Relaxed structures from a DFT study of Mo(PF3)2 adsorbed on Si-terminated hexagonal MoSi2(10-11)

They can include metastable forms and reference structures, such as a clean host or a free molecule. Learned potentials proposed many of the starting structures, and made any amorphous part.

A slab (F6Mo19P2Si42), relaxed in rev-vdW-DF2 with the first 27 atoms held:
69
Lattice="10.3614 0 0 -1.1248 10.3002 0 0 0 25" pbc="T T F"
Si 4.466 0.665 6
Si 9.451 2.389 6.018
Si 7.545 4.098 6
Si 2.169 5.822 6.018
Si 0.262 7.532 6
Si 5.248 9.255 6.018
Si 1.502 1.751 6.596
Si 4.58 5.184 6.596
Si 7.659 8.617 6.596
Si 7.383 1.099 7.139
Mo 5.476 2.832 7.148
Si 0.1 4.532 7.139
Mo 8.555 6.265 7.148
Si 3.179 7.965 7.139
Mo 1.273 9.699 7.148
Mo 9.818 0.487 7.717
Mo 2.536 3.92 7.717
Mo 5.614 7.354 7.717
Si 3.408 1.566 8.296
Mo 8.417 3.292 8.287
Si 6.487 4.999 8.296
Mo 1.134 6.726 8.287
Si -0.796 8.433 8.296
Mo 4.213 10.159 8.287
Si 0.491 2.657 8.839
Si 3.57 6.09 8.839
Si 6.649 9.524 8.839
Si 1.386 0.375 9.369
Si 6.357 2.112 9.424
Si 4.466 3.81 9.378
Si 9.446 5.523 9.418
Si 7.555 7.237 9.366
Si 2.165 8.975 9.43
Si 8.755 1.477 10.086
Si 1.499 4.904 10.079
Si 4.554 8.354 10.109
Mo 2.358 2.554 10.457
Mo 5.421 5.996 10.486
Si 0.099 7.691 10.54
Mo 8.48 9.423 10.512
Si 4.277 0.818 10.6
Si 7.357 4.267 10.6
Mo 6.698 0.183 11.164
Mo 9.794 3.61 11.182
Mo 2.521 7.029 11.182
Mo 5.262 3.065 11.626
Mo 8.374 6.446 11.587
Mo 1.043 9.939 11.601
Si 0.275 1.248 11.844
Si 3.414 4.724 11.842
Si 6.549 8.087 11.853
Si 7.67 2.396 12.243
Si 0.412 5.835 12.225
Si 3.386 9.272 12.324
Si -0.827 8.513 12.727
Si 3.234 1.735 12.81
Si 1.468 3.388 12.801
Si 6.308 5.178 12.823
Si 8.638 0.004 12.883
Si 4.566 7.001 12.888
Mo 5.378 9.209 13.786
F 8.158 7.592 15.23
F 2.319 8.355 15.208
P 3.644 9.197 15.405
P 6.741 8.264 15.47
F 4.112 0.307 15.704
F 6.13 7.072 16.313
F 7.182 9.182 16.686
F 3.888 8.773 16.91

A slab (F6Mo19P2Si42), relaxed in rev-vdW-DF2 with the first 27 atoms held:
69
Lattice="10.3614 0 0 -1.1248 10.3002 0 0 0 25" pbc="T T F"
Si 4.466 0.665 6
Si 9.451 2.389 6.018
Si 7.545 4.098 6
Si 2.169 5.822 6.018
Si 0.262 7.532 6
Si 5.248 9.255 6.018
Si 1.502 1.751 6.596
Si 4.58 5.184 6.596
Si 7.659 8.617 6.596
Si 7.383 1.099 7.139
Mo 5.476 2.832 7.148
Si 0.1 4.532 7.139
Mo 8.555 6.265 7.148
Si 3.179 7.965 7.139
Mo 1.273 9.699 7.148
Mo 9.818 0.487 7.717
Mo 2.536 3.92 7.717
Mo 5.614 7.354 7.717
Si 3.408 1.566 8.296
Mo 8.417 3.292 8.287
Si 6.487 4.999 8.296
Mo 1.134 6.726 8.287
Si -0.796 8.433 8.296
Mo 4.213 10.159 8.287
Si 0.491 2.657 8.839
Si 3.57 6.09 8.839
Si 6.649 9.524 8.839
Si 1.384 0.374 9.377
Si 6.365 2.082 9.418
Si 4.473 3.802 9.368
Si 9.453 5.543 9.433
Si 7.551 7.244 9.367
Si 2.156 8.989 9.417
Si 8.778 1.471 10.073
Si 1.469 4.923 10.124
Si 4.553 8.338 10.074
Mo 2.334 2.562 10.487
Si 7.384 4.255 10.518
Mo 5.398 5.98 10.541
Mo 8.512 9.42 10.458
Si 4.289 0.826 10.585
Si 0.064 7.676 10.605
Mo 2.481 7.087 11.088
Mo 6.725 0.167 11.189
Mo 9.796 3.603 11.182
Mo 5.297 3.009 11.581
Mo 8.328 6.501 11.605
Mo 1.054 9.935 11.616
Si 0.314 1.279 11.824
Si 3.47 4.696 11.831
Si 6.414 8.09 11.835
Si 7.697 2.384 12.218
Si 3.457 9.242 12.23
Si 0.34 5.87 12.391
Si 6.546 4.995 12.734
Si 3.267 1.702 12.786
Si 9.395 8.601 12.805
Si 7.623 10.232 12.807
Si 1.548 3.563 12.854
Si 4.297 6.896 12.907
Mo 2.35 5.722 13.857
F 1.715 8.871 15.171
F 4.709 3.546 15.261
P 1.564 7.316 15.447
P 3.664 4.708 15.532
F 0.027 7.297 15.835
F 4.622 5.593 16.428
F 2.864 3.983 16.689
F 2.129 7.351 16.928

A slab (F6Mo19P2Si42), relaxed in rev-vdW-DF2 with the first 27 atoms held:
69
Lattice="10.3614 0 0 -1.1248 10.3002 0 0 0 25" pbc="T T F"
Si 4.466 0.665 6
Si 9.451 2.389 6.018
Si 7.545 4.098 6
Si 2.169 5.822 6.018
Si 0.262 7.532 6
Si 5.248 9.255 6.018
Si 1.502 1.751 6.596
Si 4.58 5.184 6.596
Si 7.659 8.617 6.596
Si 7.383 1.099 7.139
Mo 5.476 2.832 7.148
Si 0.1 4.532 7.139
Mo 8.555 6.265 7.148
Si 3.179 7.965 7.139
Mo 1.273 9.699 7.148
Mo 9.818 0.487 7.717
Mo 2.536 3.92 7.717
Mo 5.614 7.354 7.717
Si 3.408 1.566 8.296
Mo 8.417 3.292 8.287
Si 6.487 4.999 8.296
Mo 1.134 6.726 8.287
Si -0.796 8.433 8.296
Mo 4.213 10.159 8.287
Si 0.491 2.657 8.839
Si 3.57 6.09 8.839
Si 6.649 9.524 8.839
Si 1.384 0.374 9.377
Si 6.365 2.083 9.418
Si 4.472 3.803 9.368
Si 9.453 5.543 9.434
Si 7.551 7.244 9.368
Si 2.156 8.988 9.417
Si 8.779 1.471 10.073
Si 1.47 4.923 10.125
Si 4.554 8.339 10.073
Mo 2.335 2.562 10.486
Si 7.384 4.255 10.52
Mo 5.397 5.981 10.54
Mo 8.513 9.419 10.457
Si 4.289 0.827 10.584
Si 0.064 7.675 10.607
Mo 2.483 7.086 11.09
Mo 6.725 0.169 11.186
Mo 9.797 3.603 11.183
Mo 5.296 3.009 11.581
Mo 8.328 6.502 11.606
Mo 1.055 9.934 11.616
Si 0.316 1.279 11.823
Si 3.471 4.695 11.838
Si 6.411 8.09 11.84
Si 7.698 2.384 12.217
Si 3.46 9.246 12.226
Si 0.34 5.869 12.393
Si 6.537 5.001 12.732
Si 3.266 1.702 12.785
Si 9.395 8.602 12.806
Si 7.62 10.23 12.806
Si 1.548 3.56 12.855
Si 4.3 6.902 12.908
Mo 2.352 5.724 13.859
F 1.766 8.909 15.129
F 4.698 3.529 15.26
P 1.623 7.358 15.434
P 3.672 4.708 15.53
F 0.099 7.349 15.869
F 4.65 5.587 16.409
F 2.872 4.004 16.701
F 2.235 7.42 16.897

A slab (F6Mo19P2Si42), relaxed in rev-vdW-DF2 with the first 27 atoms held:
69
Lattice="10.3614 0 0 -1.1248 10.3002 0 0 0 25" pbc="T T F"
Si 4.466 0.665 6
Si 9.451 2.389 6.018
Si 7.545 4.098 6
Si 2.169 5.822 6.018
Si 0.262 7.532 6
Si 5.248 9.255 6.018
Si 1.502 1.751 6.596
Si 4.58 5.184 6.596
Si 7.659 8.617 6.596
Si 7.383 1.099 7.139
Mo 5.476 2.832 7.148
Si 0.1 4.532 7.139
Mo 8.555 6.265 7.148
Si 3.179 7.965 7.139
Mo 1.273 9.699 7.148
Mo 9.818 0.487 7.717
Mo 2.536 3.92 7.717
Mo 5.614 7.354 7.717
Si 3.408 1.566 8.296
Mo 8.417 3.292 8.287
Si 6.487 4.999 8.296
Mo 1.134 6.726 8.287
Si -0.796 8.433 8.296
Mo 4.213 10.159 8.287
Si 0.491 2.657 8.839
Si 3.57 6.09 8.839
Si 6.649 9.524 8.839
Si 1.391 0.382 9.384
Si 6.379 2.088 9.403
Si 4.486 3.787 9.376
Si 9.423 5.534 9.416
Si 7.541 7.238 9.367
Si 2.167 8.968 9.396
Si 8.777 1.475 10.068
Si 1.446 4.904 10.076
Si 4.566 8.344 10.076
Mo 5.412 5.968 10.488
Si 0.035 7.665 10.549
Mo 8.496 9.417 10.482
Si 4.272 0.817 10.604
Mo 2.406 2.569 10.584
Si 7.364 4.253 10.586
Mo 2.466 7.106 11.128
Mo 6.706 0.181 11.175
Mo 9.792 3.625 11.166
Mo 5.335 3.036 11.622
Si 3.391 4.804 11.629
Mo 8.317 6.473 11.606
Mo 1.02 9.828 11.6
Si 6.478 8.139 11.829
Si 0.243 1.228 11.854
Si 7.685 2.405 12.228
Si 3.462 9.25 12.22
Si 0.343 5.914 12.264
Si 6.273 5.149 12.845
Si 9.331 8.55 12.817
Si 8.786 0.012 12.877
Si 1.192 3.556 12.903
Si 4.472 6.811 12.852
Si 2.786 1.317 13.038
Mo 3.491 3.465 13.667
F 5.782 1.097 14.851
P 5.086 2.493 15.138
F 1.947 6.084 15.335
P 2.813 4.774 15.532
F 6.38 3.266 15.627
F 3.874 5.384 16.533
F 4.534 2.103 16.574
F 1.883 4.073 16.598

A slab (F6Mo19P2Si42), relaxed in rev-vdW-DF2 with the first 27 atoms held:
69
Lattice="10.3614 0 0 -1.1248 10.3002 0 0 0 25" pbc="T T F"
Si 4.466 0.665 6
Si 9.451 2.389 6.018
Si 7.545 4.098 6
Si 2.169 5.822 6.018
Si 0.262 7.532 6
Si 5.248 9.255 6.018
Si 1.502 1.751 6.596
Si 4.58 5.184 6.596
Si 7.659 8.617 6.596
Si 7.383 1.099 7.139
Mo 5.476 2.832 7.148
Si 0.1 4.532 7.139
Mo 8.555 6.265 7.148
Si 3.179 7.965 7.139
Mo 1.273 9.699 7.148
Mo 9.818 0.487 7.717
Mo 2.536 3.92 7.717
Mo 5.614 7.354 7.717
Si 3.408 1.566 8.296
Mo 8.417 3.292 8.287
Si 6.487 4.999 8.296
Mo 1.134 6.726 8.287
Si -0.796 8.433 8.296
Mo 4.213 10.159 8.287
Si 0.491 2.657 8.839
Si 3.57 6.09 8.839
Si 6.649 9.524 8.839
Si 1.406 0.354 9.376
Si 6.344 2.101 9.416
Si 4.462 3.805 9.367
Si 9.449 5.535 9.396
Si 7.549 7.249 9.384
Si 2.175 8.955 9.403
Si 8.729 1.471 10.076
Si 1.488 4.911 10.076
Si 4.573 8.342 10.068
Mo 2.333 2.534 10.488
Si 7.318 4.231 10.549
Mo 5.417 5.984 10.483
Si 4.285 0.819 10.587
Si 0.069 7.684 10.603
Mo 8.564 9.435 10.584
Mo 9.749 3.673 11.128
Mo 6.714 0.192 11.167
Mo 2.502 7.049 11.174
Si 0.312 1.373 11.631
Mo 5.238 3.039 11.607
Mo 8.302 6.395 11.599
Mo 1.131 9.902 11.622
Si 3.4 4.707 11.83
Si 6.401 8.095 11.854
Si 0.384 5.817 12.22
Si 3.481 9.271 12.229
Si 7.626 2.479 12.264
Si 3.191 1.715 12.848
Si 6.252 5.116 12.817
Si 8.477 0.122 12.905
Si 1.396 3.383 12.85
Si 4.583 6.88 12.876
Si 8.947 8.184 13.037
Mo 0.418 0.031 13.667
F 1.574 7.956 14.854
P 0.882 9.353 15.14
F 9.248 2.666 15.329
P 10.114 1.355 15.527
F 2.177 10.123 15.632
F 0.821 1.97 16.517
F 9.19 0.662 16.604
F 0.324 8.964 16.575
